Relaxed crystal structures

PrCoSi (P4/nmm), relaxed in r2SCAN:
{"group": "P4/nmm", "origin": 2, "cell": {"a": 4.035, "c": 7.169}, "sites": [["Pr", "2c", 0.25, 0.25, 0.3087], ["Co", "2a", 0.75, 0.25, 0], ["Si", "2c", 0.25, 0.25, 0.8375]]}

YCoSi (P4/nmm), relaxed in r2SCAN:
{"group": "P4/nmm", "origin": 2, "cell": {"a": 3.897, "c": 6.846}, "sites": [["Y", "2c", 0.25, 0.25, 0.3198], ["Co", "2a", 0.75, 0.25, 0], ["Si", "2c", 0.25, 0.25, 0.8182]]}

Zr4Co4Si7 (I4/mmm), relaxed in r2SCAN:
{"group": "I4/mmm", "cell": {"a": 12.874, "c": 5.04}, "sites": [["Zr", "8h", 0.138, 0.138, 0], ["Zr", "8j", 0.3026, 0.5, 0], ["Co", "16k", 0.1473, 0.6473, 0.25], ["Si", "8i", 0.3047, 0, 0], ["Si", "8j", 0.0918, 0.5, 0], ["Si", "8h", 0.2885, 0.2885, 0], ["Si", "4e", 0, 0, 0.2508]]}

ScCoSn (F-43m), relaxed in r2SCAN:
{"group": "F-43m", "cell": {"a": 6.222}, "sites": [["Sc", "4b", 0.5, 0.5, 0.5], ["Co", "4c", 0.25, 0.25, 0.25], ["Sn", "4a", 0, 0, 0]]}

NdCoSi (P4/nmm), relaxed in r2SCAN:
{"group": "P4/nmm", "origin": 2, "cell": {"a": 3.877, "c": 7.784}, "sites": [["Nd", "2c", 0.25, 0.25, 0.3061], ["Co", "2a", 0.75, 0.25, 0], ["Si", "2c", 0.25, 0.25, 0.8454]]}

Co7Al11 (R-3m), relaxed in r2SCAN:
{"group": "R-3m", "cell": {"a": 3.987, "c": 53.44}, "sites": [["Co", "3a", 0, 0, 0], ["Co", "6c", 0, 0, 0.0892], ["Co", "6c", 0, 0, 0.1793], ["Co", "6c", 0, 0, 0.2709], ["Al", "6c", 0, 0, 0.0446], ["Al", "6c", 0, 0, 0.1345], ["Al", "6c", 0, 0, 0.2253], ["Al", "6c", 0, 0, 0.3174], ["Al", "6c", 0, 0, 0.4101], ["Al", "3b", 0, 0, 0.5]]}
